Relaxed structures from a DFT study of B substituting for Si at the (113) twin boundary in C54 TiSi2

They can include metastable forms and reference structures, such as a clean host or a free molecule. Learned potentials proposed many of the starting structures, and made any amorphous part.

A periodic cell (1 B, 95 Si and 48 Ti atoms), relaxed in r2SCAN with the first 20 atoms held:
144
Lattice="9.5151 0 0 3.6002 7.5218 0 0 0 28.5201" pbc="T T T"
Si 4.846 6.03 0.62
Si 9.604 6.03 0.62
Si 2.332 2.714 0.798
Si 7.089 2.714 0.798
Si 7.17 7.119 0.988
Si 11.927 7.119 0.988
Ti 4.736 3.611 1.325
Ti 9.494 3.611 1.325
Ti 1.089 0.76 1.959
Ti 5.847 0.76 1.959
Si 5.851 3.106 26.731
Si 10.609 3.106 26.731
Si 4.641 5.986 26.879
Si 9.398 5.986 26.879
Ti 3.598 1.864 27.319
Ti 8.355 1.864 27.319
Si 1.187 0.91 28.019
Si 5.945 0.91 28.019
Ti 2.397 4.916 28.019
Ti 7.155 4.916 28.019
Si 2.34 4.866 2.137
Si 7.096 4.866 2.136
Si 3.517 1.895 2.768
Si 8.275 1.894 2.763
Si 4.781 5.919 3.019
Si 9.536 5.922 3.018
Si 5.914 3.072 3.519
Si 10.673 3.072 3.515
Ti 7.123 7.051 3.675
Ti 11.882 7.052 3.673
Ti 3.514 4.16 4.317
Ti 8.271 4.163 4.315
Si 1.105 0.716 4.502
Si 5.859 0.717 4.5
Si 5.904 5.32 5.14
Si 10.663 5.32 5.133
Si 3.55 1.81 5.284
Si 8.298 1.812 5.27
Si 3.572 6.428 5.851
Si 8.327 6.43 5.856
Ti 5.904 2.952 6.065
Ti 10.662 2.954 6.056
Ti 7.072 0.059 6.642
Ti 2.32 0.055 6.656
Si 3.5 4.111 6.865
Si 8.255 4.112 6.862
Si 9.421 1.198 7.408
Si 4.667 1.212 7.453
Si 5.944 5.213 7.641
Si 10.687 5.213 7.625
Si 2.357 2.319 8.207
Si 7.117 2.317 8.223
Ti 3.524 6.363 8.398
Ti 8.282 6.372 8.403
Ti 4.713 3.475 9.025
Ti 9.469 3.458 9.005
Si 2.285 0.021 9.207
Si 7.014 0.011 9.176
Si 2.301 4.579 9.81
Si 7.051 4.599 9.832
Si 9.486 1.058 9.881
Si 4.768 1.112 9.988
Si 9.518 5.706 10.523
Si 4.755 5.782 10.541
Ti 2.262 2.212 10.782
Ti 7.143 2.228 10.801
Ti 7.146 6.825 11.326
Ti 11.805 6.773 11.262
Si 4.738 3.548 11.582
Si 9.422 3.462 11.604
Si 6.006 0.49 12.252
Si 9.574 1.018 12.312
Si 2.412 4.463 12.419
Si 7.242 4.371 12.473
B 2.049 0.532 12.589
Si 3.799 1.593 12.598
Ti 9.427 5.645 13.079
Ti 4.625 5.947 13.064
Si 11.684 6.719 13.735
Ti 1.32 2.597 13.789
Ti 5.857 2.674 13.793
Si 7.07 6.678 13.771
Si 8.392 1.573 14.586
Si 3.581 1.492 14.908
Si 10.819 4.829 15.032
Si 5.997 4.889 15.011
Si 5.978 0.405 15.172
Si 1.275 0.381 15.353
Ti 8.393 3.903 15.539
Ti 3.655 3.899 15.628
Ti 7.338 6.77 16.221
Ti 12.112 6.77 16.175
Si 1.32 2.659 16.404
Si 6.06 2.68 16.386
Si 4.887 5.639 17.029
Si 9.638 5.617 17
Si 8.379 1.63 17.113
Si 3.614 1.609 17.29
Si 7.233 4.465 17.749
Si 2.472 4.478 17.777
Ti 6.037 0.465 17.894
Ti 1.27 0.479 17.963
Ti 4.875 3.374 18.567
Ti 9.619 3.362 18.553
Si 12.031 6.83 18.727
Si 7.273 6.809 18.756
Si 7.264 2.196 19.335
Si 2.473 2.218 19.394
Si 4.821 5.722 19.533
Si 9.586 5.714 19.51
Si 4.818 1.097 20.086
Si 9.553 1.107 20.104
Ti 2.457 4.582 20.312
Ti 7.218 4.566 20.298
Ti 6.047 7.478 20.892
Ti 10.804 7.472 20.881
Si 4.852 3.414 21.107
Si 9.611 3.417 21.105
Si 3.686 6.331 21.683
Si 8.446 6.322 21.675
Si 2.407 2.313 21.884
Si 7.161 2.313 21.859
Si 5.989 5.211 22.431
Si 10.745 5.212 22.438
Ti 4.807 1.154 22.641
Ti 9.563 1.16 22.648
Ti 3.628 4.071 23.256
Ti 8.383 4.069 23.253
Si 7.207 0.002 23.433
Si 6.05 7.519 23.437
Si 6.027 2.903 24.057
Si 10.78 2.907 24.065
Si 3.589 6.438 24.201
Si 8.346 6.437 24.197
Si 3.572 1.8 24.776
Si 8.327 1.801 24.777
Ti 6.01 5.253 24.973
Ti 10.767 5.256 24.974
Ti 1.217 0.699 25.582
Ti 5.974 0.698 25.581
Si 3.621 4.059 25.826
Si 8.378 4.06 25.826
Si 7.163 7.058 26.367
Si 11.92 7.059 26.368

A periodic cell (1 B, 95 Si and 48 Ti atoms), relaxed in r2SCAN with the first 20 atoms held:
144
Lattice="9.5151 0 0 3.6002 7.5218 0 0 0 28.5201" pbc="T T T"
Si 4.846 6.03 0.62
Si 9.604 6.03 0.62
Si 2.332 2.714 0.798
Si 7.089 2.714 0.798
Si 7.17 7.119 0.988
Si 11.927 7.119 0.988
Ti 4.736 3.611 1.325
Ti 9.494 3.611 1.325
Ti 1.089 0.76 1.959
Ti 5.847 0.76 1.959
Si 5.851 3.106 26.731
Si 10.609 3.106 26.731
Si 4.641 5.986 26.879
Si 9.398 5.986 26.879
Ti 3.598 1.864 27.319
Ti 8.355 1.864 27.319
Si 1.187 0.91 28.019
Si 5.945 0.91 28.019
Ti 2.397 4.916 28.019
Ti 7.155 4.916 28.019
Si 2.346 4.871 2.137
Si 7.103 4.871 2.135
Si 3.52 1.911 2.774
Si 8.277 1.911 2.772
Si 4.787 5.935 3.021
Si 9.546 5.935 3.02
Si 5.92 3.09 3.52
Si 10.676 3.092 3.523
Ti 7.135 7.069 3.674
Ti 11.892 7.071 3.672
Ti 3.519 4.184 4.322
Ti 8.278 4.187 4.32
Si 1.124 0.74 4.504
Si 5.878 0.74 4.504
Si 5.918 5.352 5.141
Si 10.673 5.354 5.139
Si 3.568 1.836 5.288
Si 8.322 1.84 5.284
Si 3.581 6.47 5.855
Si 8.335 6.468 5.862
Ti 5.922 2.987 6.067
Ti 10.687 2.991 6.075
Ti 2.329 0.103 6.666
Ti 7.086 0.099 6.661
Si 3.515 4.16 6.863
Si 8.281 4.155 6.863
Si 9.447 1.258 7.446
Si 4.679 1.253 7.459
Si 5.966 5.268 7.634
Si 10.724 5.266 7.637
Si 7.145 2.365 8.2
Si 2.383 2.374 8.251
Ti 3.563 6.435 8.401
Ti 8.317 6.422 8.411
Ti 4.738 3.508 8.983
Ti 9.491 3.528 9.013
Si 2.325 0.066 9.221
Si 7.074 0.055 9.22
Si 2.343 4.687 9.815
Si 7.096 4.674 9.819
Si 4.768 1.147 10.001
Si 9.5 1.178 9.967
Si 4.762 5.762 10.513
Si 9.527 5.818 10.559
Ti 7.104 2.317 10.742
Ti 2.398 2.351 10.854
Ti 7.143 6.915 11.397
Ti 11.883 6.983 11.397
Si 4.863 3.498 11.457
Si 9.486 3.526 11.563
Si 1.232 0.448 11.98
Si 5.872 0.565 12.225
Si 11.739 4.703 12.345
Si 7.233 4.481 12.427
Si 8.367 1.845 12.804
Ti 4.655 5.57 13.018
Si 3.606 1.45 13.138
B 3.597 3.433 13.062
Ti 9.44 5.729 13.108
Ti 10.76 2.707 13.695
Ti 5.904 2.727 13.756
Si 7.007 6.592 13.845
Si 0.091 0.16 14.005
Si 10.819 4.872 15.003
Si 5.89 0.15 15.088
Si 7.85 1.47 15.058
Si 5.975 4.831 15.085
Si 2.322 1.006 15.312
Ti 3.608 3.665 15.492
Ti 8.352 3.888 15.535
Ti 11.971 6.732 16.169
Si 5.927 2.597 16.35
Ti 7.327 6.638 16.292
Si 10.62 2.751 16.359
Si 9.631 5.545 17.019
Si 4.756 5.591 16.964
Si 3.668 1.528 17.21
Si 8.41 1.509 17.328
Si 2.442 4.391 17.716
Si 7.173 4.376 17.755
Ti 1.246 0.409 17.895
Ti 5.991 0.394 17.901
Ti 4.83 3.319 18.548
Ti 9.589 3.32 18.584
Si 11.991 6.736 18.738
Si 7.23 6.744 18.772
Si 2.465 2.145 19.319
Si 7.181 2.149 19.373
Si 4.794 5.668 19.505
Si 9.542 5.671 19.517
Si 4.77 1.046 20.088
Si 9.535 1.043 20.081
Ti 2.432 4.514 20.282
Ti 7.189 4.518 20.305
Ti 6.013 7.432 20.886
Ti 10.777 7.427 20.888
Si 4.831 3.365 21.098
Si 9.595 3.364 21.113
Si 3.663 6.275 21.673
Si 8.419 6.285 21.681
Si 2.383 2.276 21.858
Si 7.142 2.27 21.878
Si 5.96 5.178 22.43
Si 10.723 5.178 22.426
Ti 4.786 1.123 22.642
Ti 9.546 1.118 22.638
Ti 3.607 4.04 23.248
Ti 8.364 4.042 23.25
Si 6.037 7.492 23.434
Si 10.795 7.489 23.436
Si 6.008 2.881 24.059
Si 10.77 2.879 24.051
Si 3.576 6.412 24.196
Si 8.335 6.414 24.199
Si 3.554 1.785 24.774
Si 8.314 1.785 24.773
Ti 6.002 5.236 24.971
Ti 10.76 5.233 24.971
Ti 1.203 0.686 25.58
Ti 5.962 0.687 25.581
Si 3.621 4.051 25.823
Si 8.379 4.051 25.823
Si 11.914 7.049 26.366
Si 7.156 7.051 26.364

A periodic cell (96 Si and 48 Ti atoms), relaxed in r2SCAN with the first 20 atoms held:
144
Lattice="9.5151 0 0 3.6002 7.5218 0 0 0 28.5201" pbc="T T T"
Si 4.846 6.03 0.62
Si 9.604 6.03 0.62
Si 2.332 2.714 0.798
Si 7.089 2.714 0.798
Si 7.17 7.119 0.988
Si 11.927 7.119 0.988
Ti 4.736 3.611 1.325
Ti 9.494 3.611 1.325
Ti 1.089 0.76 1.959
Ti 5.847 0.76 1.959
Si 5.851 3.106 26.731
Si 10.609 3.106 26.731
Si 4.641 5.986 26.879
Si 9.398 5.986 26.879
Ti 3.598 1.864 27.319
Ti 8.355 1.864 27.319
Si 1.187 0.91 28.019
Si 5.945 0.91 28.019
Ti 2.397 4.916 28.019
Ti 7.155 4.916 28.019
Si 2.347 4.87 2.131
Si 7.105 4.871 2.129
Si 3.523 1.902 2.761
Si 8.28 1.903 2.76
Si 4.787 5.932 3.013
Si 9.545 5.931 3.012
Si 5.925 3.081 3.505
Si 10.681 3.083 3.511
Ti 7.136 7.064 3.663
Ti 11.894 7.065 3.662
Ti 3.527 4.173 4.303
Ti 8.284 4.174 4.301
Si 1.127 0.731 4.492
Si 5.88 0.731 4.491
Si 5.926 5.337 5.118
Si 10.681 5.335 5.116
Si 3.57 1.824 5.266
Si 8.326 1.831 5.264
Si 8.345 6.449 5.836
Si 3.592 6.45 5.83
Ti 5.926 2.973 6.04
Ti 10.693 2.975 6.055
Ti 2.34 0.082 6.639
Ti 7.099 0.075 6.627
Si 3.521 4.143 6.838
Si 8.289 4.138 6.838
Si 4.691 1.226 7.417
Si 9.46 1.234 7.413
Si 5.974 5.246 7.602
Si 10.728 5.241 7.602
Si 2.394 2.343 8.219
Si 7.155 2.335 8.15
Ti 3.571 6.411 8.368
Ti 8.328 6.399 8.378
Ti 4.752 3.472 8.944
Ti 9.497 3.502 8.987
Si 2.336 0.039 9.188
Si 7.091 0.018 9.174
Si 2.362 4.642 9.754
Si 7.099 4.649 9.77
Si 4.778 1.111 9.949
Si 9.529 1.154 9.919
Si 4.768 5.735 10.467
Si 9.544 5.765 10.522
Ti 7.131 2.3 10.669
Ti 2.414 2.308 10.833
Ti 7.152 6.816 11.334
Ti 11.925 6.948 11.316
Si 4.934 3.483 11.403
Si 9.429 3.473 11.552
Si 1.235 0.42 11.956
Si 6.034 0.503 12.068
Si 11.593 4.712 12.21
Si 7.239 4.437 12.442
Si 8.354 1.689 12.71
Si 3.87 1.19 12.88
Ti 4.679 5.564 12.97
Ti 9.405 5.743 13.115
Si 3.516 3.362 13.313
Ti 10.632 2.68 13.742
Ti 5.975 2.631 13.75
Si 6.928 6.58 13.847
Si 0.19 0.129 14.034
Si 8.011 1.498 15.008
Si 10.838 4.887 15.008
Si 5.959 4.793 15.097
Si 5.979 0.184 15.251
Si 2.408 1.095 15.315
Ti 8.366 3.896 15.601
Ti 3.618 3.725 15.734
Ti 11.998 6.739 16.21
Ti 7.337 6.636 16.299
Si 5.975 2.556 16.372
Si 10.652 2.772 16.433
Si 4.805 5.619 17.016
Si 9.643 5.558 17.049
Si 3.677 1.512 17.265
Si 8.396 1.534 17.34
Si 2.417 4.434 17.814
Si 7.18 4.391 17.795
Ti 1.252 0.429 17.932
Ti 6.005 0.399 17.959
Ti 4.828 3.328 18.569
Ti 9.579 3.332 18.625
Si 7.237 6.75 18.794
Si 12.002 6.764 18.78
Si 2.461 2.162 19.363
Si 7.19 2.159 19.405
Si 4.805 5.673 19.544
Si 9.553 5.68 19.554
Si 4.769 1.052 20.118
Si 9.546 1.055 20.115
Ti 2.436 4.527 20.337
Ti 7.2 4.526 20.338
Ti 6.018 7.441 20.912
Ti 10.779 7.438 20.918
Si 4.838 3.371 21.122
Si 9.598 3.374 21.147
Si 3.667 6.292 21.697
Si 8.42 6.296 21.704
Si 2.387 2.279 21.885
Si 7.145 2.276 21.902
Si 5.963 5.184 22.451
Si 10.722 5.188 22.455
Ti 4.792 1.129 22.664
Ti 9.551 1.124 22.664
Ti 3.608 4.047 23.264
Ti 8.362 4.049 23.27
Si 6.041 7.495 23.454
Si 10.799 7.495 23.457
Si 6.008 2.888 24.075
Si 10.768 2.887 24.07
Si 3.58 6.416 24.215
Si 8.339 6.418 24.215
Si 3.555 1.788 24.784
Si 8.315 1.789 24.785
Ti 6.007 5.238 24.985
Ti 10.765 5.236 24.987
Ti 1.204 0.69 25.589
Ti 5.962 0.691 25.59
Si 3.621 4.053 25.833
Si 8.38 4.052 25.835
Si 7.156 7.054 26.376
Si 11.914 7.053 26.377

A periodic cell (96 Si and 48 Ti atoms), relaxed in r2SCAN with the first 20 atoms held:
144
Lattice="9.5151 0 0 3.6002 7.5218 0 0 0 28.5201" pbc="T T T"
Si 4.846 6.03 0.62
Si 9.604 6.03 0.62
Si 2.332 2.714 0.798
Si 7.089 2.714 0.798
Si 7.17 7.119 0.988
Si 11.927 7.119 0.988
Ti 4.736 3.611 1.325
Ti 9.494 3.611 1.325
Ti 1.089 0.76 1.959
Ti 5.847 0.76 1.959
Si 5.851 3.106 26.731
Si 10.609 3.106 26.731
Si 4.641 5.986 26.879
Si 9.398 5.986 26.879
Ti 3.598 1.864 27.319
Ti 8.355 1.864 27.319
Si 1.187 0.91 28.019
Si 5.945 0.91 28.019
Ti 2.397 4.916 28.019
Ti 7.155 4.916 28.019
Si 2.341 4.868 2.133
Si 7.098 4.868 2.133
Si 3.518 1.899 2.766
Si 8.275 1.9 2.766
Si 4.78 5.927 3.015
Si 9.538 5.926 3.016
Si 5.92 3.075 3.513
Si 10.675 3.077 3.516
Ti 7.127 7.057 3.668
Ti 11.884 7.058 3.67
Ti 3.517 4.169 4.309
Ti 8.275 4.168 4.309
Si 1.112 0.724 4.497
Si 5.865 0.724 4.498
Si 5.91 5.329 5.126
Si 10.668 5.327 5.127
Si 3.554 1.818 5.274
Si 8.313 1.82 5.276
Si 3.576 6.441 5.848
Si 8.33 6.438 5.847
Ti 5.907 2.963 6.054
Ti 10.671 2.962 6.061
Ti 2.321 0.071 6.644
Ti 7.081 0.066 6.64
Si 3.496 4.128 6.845
Si 8.266 4.124 6.85
Si 4.679 1.214 7.434
Si 9.431 1.219 7.443
Si 5.951 5.233 7.612
Si 10.698 5.231 7.618
Si 2.369 2.325 8.217
Si 7.132 2.324 8.176
Ti 3.546 6.383 8.398
Ti 8.295 6.386 8.394
Ti 4.726 3.472 8.957
Ti 9.477 3.482 9.005
Si 2.296 0.017 9.194
Si 7.044 0.024 9.184
Si 2.329 4.602 9.768
Si 7.077 4.633 9.789
Si 4.705 1.123 9.973
Si 9.542 1.119 9.957
Si 4.753 5.747 10.544
Si 9.519 5.756 10.527
Ti 7.107 2.271 10.711
Ti 2.357 2.266 10.805
Ti 7.121 6.826 11.297
Ti 11.892 6.887 11.311
Si 4.915 3.448 11.421
Si 9.385 3.481 11.574
Si 5.856 0.531 12.075
Si 11.62 4.605 12.249
Si 1.234 0.463 12.254
Si 7.149 4.47 12.399
Si 8.436 1.546 12.636
Si 3.515 2.951 13.143
Ti 4.6 5.541 13.081
Ti 9.353 5.76 13.111
Si 6.849 6.704 13.743
Ti 6.001 2.632 13.796
Ti 10.6 2.703 13.772
Si 11.774 6.722 13.752
Si 3.832 1.371 14.817
Si 8.291 1.499 14.908
Si 6.071 4.828 15.049
Si 1.181 0.39 15.148
Si 10.787 4.853 15.067
Si 6.025 0.304 15.246
Ti 3.661 3.828 15.633
Ti 8.412 3.882 15.661
Ti 7.363 6.712 16.221
Ti 12.1 6.739 16.218
Si 1.306 2.636 16.396
Si 6.069 2.633 16.417
Si 4.887 5.6 17.015
Si 9.644 5.611 17.051
Si 3.574 1.591 17.202
Si 8.367 1.571 17.299
Si 2.464 4.436 17.782
Si 7.219 4.447 17.799
Ti 1.264 0.441 17.906
Ti 6.016 0.449 17.944
Ti 4.85 3.337 18.569
Ti 9.618 3.345 18.573
Si 7.264 6.791 18.759
Si 12.021 6.78 18.76
Si 2.477 2.175 19.38
Si 7.22 2.186 19.403
Si 4.821 5.692 19.528
Si 9.579 5.695 19.547
Si 4.789 1.081 20.107
Si 9.562 1.073 20.098
Ti 2.455 4.548 20.316
Ti 7.212 4.554 20.328
Ti 6.04 7.454 20.896
Ti 10.799 7.457 20.9
Si 4.849 3.395 21.115
Si 9.606 3.391 21.116
Si 3.682 6.307 21.686
Si 8.437 6.314 21.692
Si 2.399 2.293 21.881
Si 7.158 2.293 21.891
Si 5.98 5.198 22.446
Si 10.74 5.197 22.441
Ti 4.803 1.143 22.656
Ti 9.562 1.139 22.652
Ti 3.62 4.058 23.259
Ti 8.379 4.059 23.26
Si 6.049 7.509 23.443
Si 10.807 7.506 23.444
Si 6.018 2.897 24.07
Si 10.777 2.895 24.066
Si 3.586 6.427 24.205
Si 8.346 6.427 24.207
Si 3.565 1.795 24.78
Si 8.325 1.793 24.779
Ti 6.01 5.246 24.98
Ti 10.767 5.245 24.978
Ti 1.213 0.694 25.585
Ti 5.97 0.694 25.586
Si 3.621 4.057 25.829
Si 8.379 4.056 25.829
Si 7.161 7.056 26.371
Si 11.919 7.055 26.371

A slab (1 B, 95 Si and 48 Ti atoms), relaxed in r2SCAN with the first 20 atoms held:
144
Lattice="9.5151 0 0 3.6002 7.5218 0 0 0 40.75" pbc="T T F"
Si 5.832 3.123 18.405
Si 10.589 3.123 18.405
Si 4.633 6.003 18.535
Si 9.391 6.003 18.535
Ti 3.577 1.875 18.972
Ti 8.335 1.875 18.972
Si 1.158 0.936 19.682
Si 5.915 0.936 19.682
Ti 2.395 4.929 19.682
Ti 7.152 4.929 19.682
Si 4.847 6.037 20.796
Si 9.605 6.037 20.796
Si 2.337 2.722 20.983
Si 7.095 2.722 20.983
Si 7.171 7.128 21.169
Si 11.928 7.128 21.169
Ti 4.743 3.61 21.492
Ti 9.501 3.61 21.492
Ti 1.103 0.764 22.145
Ti 5.861 0.764 22.145
Si 3.438 1.417 6.543
Si 8.308 1.407 6.523
Si 5.9 4.774 6.661
Si 1.143 0.067 7.011
Si 5.872 0.355 7.073
Ti 3.57 3.808 7.341
Ti 8.41 3.815 7.34
Si 1.153 2.406 7.735
Ti 7.18 6.729 7.838
Si 6.013 2.645 7.934
B 10.804 4.397 7.93
Ti 11.898 6.699 7.88
Si 4.792 5.649 8.626
Si 9.477 5.758 8.573
Si 8.342 1.546 8.9
Si 3.569 1.56 8.919
Si 7.16 4.468 9.422
Si 2.531 4.535 9.534
Ti 1.209 0.463 9.641
Ti 5.97 0.484 9.674
Ti 9.606 3.364 10.137
Ti 4.809 3.334 10.209
Si 7.214 6.801 10.407
Si 11.969 6.825 10.422
Si 2.424 2.227 11.019
Si 7.203 2.23 11.028
Si 9.526 5.719 11.15
Si 4.776 5.714 11.181
Si 4.73 1.106 11.782
Si 9.51 1.116 11.769
Ti 2.41 4.583 11.995
Ti 7.171 4.58 11.966
Ti 5.991 7.483 12.546
Ti 10.75 7.492 12.553
Si 9.566 3.433 12.739
Si 4.814 3.421 12.768
Si 3.645 6.34 13.347
Si 8.404 6.327 13.341
Si 2.357 2.323 13.536
Si 7.12 2.327 13.534
Si 5.95 5.22 14.095
Si 10.695 5.225 14.098
Ti 4.766 1.167 14.314
Ti 9.525 1.175 14.309
Ti 3.59 4.08 14.917
Ti 8.349 4.08 14.914
Si 2.417 0.011 15.097
Si 7.177 0.014 15.1
Si 5.991 2.917 15.719
Si 10.749 2.915 15.718
Si 3.559 6.449 15.861
Si 8.315 6.447 15.861
Si 3.534 1.815 16.438
Si 8.296 1.815 16.438
Ti 5.986 5.264 16.63
Ti 10.745 5.263 16.631
Ti 1.188 0.713 17.244
Ti 5.946 0.714 17.245
Si 3.606 4.074 17.487
Si 8.362 4.074 17.485
Si 7.142 7.067 18.029
Si 11.901 7.067 18.03
Si 2.359 4.874 22.314
Si 7.117 4.873 22.313
Si 3.53 1.903 22.947
Si 8.288 1.903 22.947
Si 4.797 5.929 23.192
Si 9.555 5.929 23.192
Si 5.938 3.077 23.69
Si 10.695 3.077 23.69
Ti 7.149 7.059 23.85
Ti 11.906 7.059 23.85
Ti 3.537 4.167 24.488
Ti 8.294 4.167 24.488
Si 1.135 0.722 24.681
Si 5.892 0.722 24.681
Si 5.935 5.322 25.295
Si 10.693 5.322 25.295
Si 3.59 1.814 25.456
Si 8.347 1.814 25.456
Si 3.602 6.434 26.025
Si 8.359 6.434 26.025
Ti 5.944 2.955 26.239
Ti 10.702 2.955 26.238
Ti 2.353 0.064 26.827
Ti 7.111 0.064 26.827
Si 3.537 4.114 27.023
Si 8.295 4.114 27.023
Si 4.708 1.211 27.62
Si 9.466 1.212 27.62
Si 5.956 5.233 27.771
Si 10.713 5.233 27.771
Si 2.408 2.306 28.387
Si 7.166 2.306 28.387
Ti 3.584 6.381 28.567
Ti 8.341 6.381 28.567
Ti 4.76 3.463 29.155
Ti 9.518 3.463 29.155
Si 5.946 7.506 29.391
Si 10.703 7.506 29.391
Si 2.343 4.604 29.873
Si 7.101 4.604 29.873
Si 4.792 1.082 30.144
Si 9.55 1.082 30.144
Si 4.756 5.743 30.722
Si 9.514 5.743 30.722
Ti 2.425 2.244 30.959
Ti 7.182 2.244 30.959
Ti 7.084 6.909 31.613
Ti 11.841 6.909 31.614
Si 4.834 3.435 31.695
Si 9.592 3.434 31.695
Si 2.539 4.461 32.239
Si 7.297 4.461 32.239
Si 1.028 0.503 32.331
Si 5.785 0.503 32.331
Si 3.873 1.883 33.248
Si 8.631 1.883 33.248
Ti 4.718 5.645 33.245
Ti 9.476 5.645 33.245
Ti 1.469 2.78 33.714
Ti 6.227 2.78 33.714
Si 7.046 5.505 34.253
Si 11.804 5.504 34.253

A slab (1 B, 95 Si and 48 Ti atoms), relaxed in r2SCAN with the first 20 atoms held:
144
Lattice="9.5151 0 0 3.6002 7.5218 0 0 0 40.75" pbc="T T F"
Si 5.832 3.123 18.405
Si 10.589 3.123 18.405
Si 4.633 6.003 18.535
Si 9.391 6.003 18.535
Ti 3.577 1.875 18.972
Ti 8.335 1.875 18.972
Si 1.158 0.936 19.682
Si 5.915 0.936 19.682
Ti 2.395 4.929 19.682
Ti 7.152 4.929 19.682
Si 4.847 6.037 20.796
Si 9.605 6.037 20.796
Si 2.337 2.722 20.983
Si 7.095 2.722 20.983
Si 7.171 7.128 21.169
Si 11.928 7.128 21.169
Ti 4.743 3.61 21.492
Ti 9.501 3.61 21.492
Ti 1.103 0.764 22.145
Ti 5.861 0.764 22.145
Si 3.618 1.437 6.501
Si 8.373 1.438 6.501
Si 5.987 4.774 6.723
Si 10.743 4.774 6.722
Si 1.204 0.368 7.07
Si 5.962 0.368 7.07
Ti 3.625 3.853 7.303
Ti 8.383 3.853 7.303
Si 5.994 2.652 7.943
Si 10.752 2.652 7.944
Ti 7.216 6.765 7.853
Ti 11.973 6.765 7.853
Si 4.797 5.712 8.592
Si 9.555 5.711 8.593
Si 3.582 1.589 8.893
Si 8.34 1.589 8.893
Si 2.404 4.487 9.41
Si 7.162 4.487 9.41
Ti 1.212 0.486 9.661
Ti 5.969 0.486 9.661
Ti 4.811 3.353 10.213
Ti 9.568 3.353 10.214
Si 7.215 6.82 10.403
Si 11.973 6.82 10.403
Si 2.437 2.23 11.026
Si 7.195 2.23 11.026
Si 4.76 5.723 11.156
Si 9.517 5.723 11.156
Si 4.736 1.112 11.779
Si 9.493 1.112 11.779
Ti 2.406 4.583 11.959
Ti 7.163 4.583 11.959
Ti 5.987 7.487 12.543
Ti 10.745 7.487 12.543
Si 4.802 3.428 12.765
Si 9.56 3.428 12.765
Si 3.64 6.334 13.337
Si 8.398 6.334 13.337
Si 2.361 2.324 13.533
Si 7.118 2.324 13.533
Si 5.945 5.223 14.09
Si 10.703 5.223 14.09
Ti 4.767 1.169 14.315
Ti 9.524 1.169 14.315
Ti 3.588 4.081 14.92
Ti 8.345 4.081 14.92
Si 2.417 0.014 15.095
Si 7.175 0.014 15.095
Si 5.989 2.918 15.717
Si 10.746 2.917 15.717
Si 3.559 6.45 15.858
Si 8.316 6.45 15.858
Si 3.534 1.816 16.439
Si 8.292 1.816 16.439
Ti 5.986 5.265 16.627
Ti 10.744 5.264 16.627
Ti 1.187 0.714 17.243
Ti 5.944 0.714 17.243
Si 3.605 4.074 17.487
Si 8.362 4.074 17.487
Si 7.143 7.067 18.028
Si 11.901 7.067 18.028
Si 2.358 4.873 22.315
Si 7.117 4.874 22.313
Si 3.53 1.904 22.948
Si 8.288 1.901 22.946
Si 4.796 5.929 23.193
Si 9.559 5.928 23.195
Si 5.936 3.078 23.688
Si 10.695 3.08 23.693
Ti 7.149 7.06 23.847
Ti 11.906 7.059 23.849
Ti 3.536 4.168 24.49
Ti 8.294 4.166 24.485
Si 1.135 0.722 24.683
Si 5.893 0.723 24.682
Si 5.938 5.323 25.292
Si 10.692 5.325 25.309
Si 3.588 1.817 25.457
Si 8.346 1.811 25.456
Si 3.603 6.435 26.025
Si 8.362 6.435 26.019
Ti 5.944 2.956 26.233
Ti 10.7 2.956 26.244
Ti 2.356 0.067 26.827
Ti 7.112 0.058 26.828
Si 3.533 4.118 27.027
Si 8.29 4.119 27.017
Si 4.709 1.214 27.618
Si 9.466 1.204 27.619
Si 5.951 5.233 27.765
Si 10.744 5.229 27.804
Si 2.403 2.315 28.399
Si 7.167 2.301 28.38
Ti 3.581 6.374 28.573
Ti 8.336 6.382 28.555
Ti 9.514 3.455 29.128
Ti 4.758 3.465 29.158
Si 5.94 7.513 29.39
Si 10.717 7.501 29.396
Si 7.097 4.597 29.858
Si 2.389 4.628 29.999
Si 4.795 1.084 30.141
Si 9.547 1.075 30.151
Si 4.761 5.733 30.718
Si 9.488 5.756 30.695
Ti 7.193 2.247 30.956
Ti 2.427 2.279 30.958
Si 9.624 3.461 31.625
Ti 11.865 6.822 31.617
Ti 7.087 6.919 31.61
Si 4.829 3.423 31.676
B 11.646 4.495 32.075
Si 7.279 4.468 32.224
Si 1.019 0.535 32.338
Si 5.824 0.488 32.313
Si 3.921 1.802 33.193
Ti 9.451 5.608 33.208
Ti 4.757 5.655 33.2
Si 8.684 2.083 33.307
Ti 1.649 2.901 33.578
Ti 6.212 2.803 33.701
Si 11.835 5.388 33.908
Si 7.048 5.53 34.242
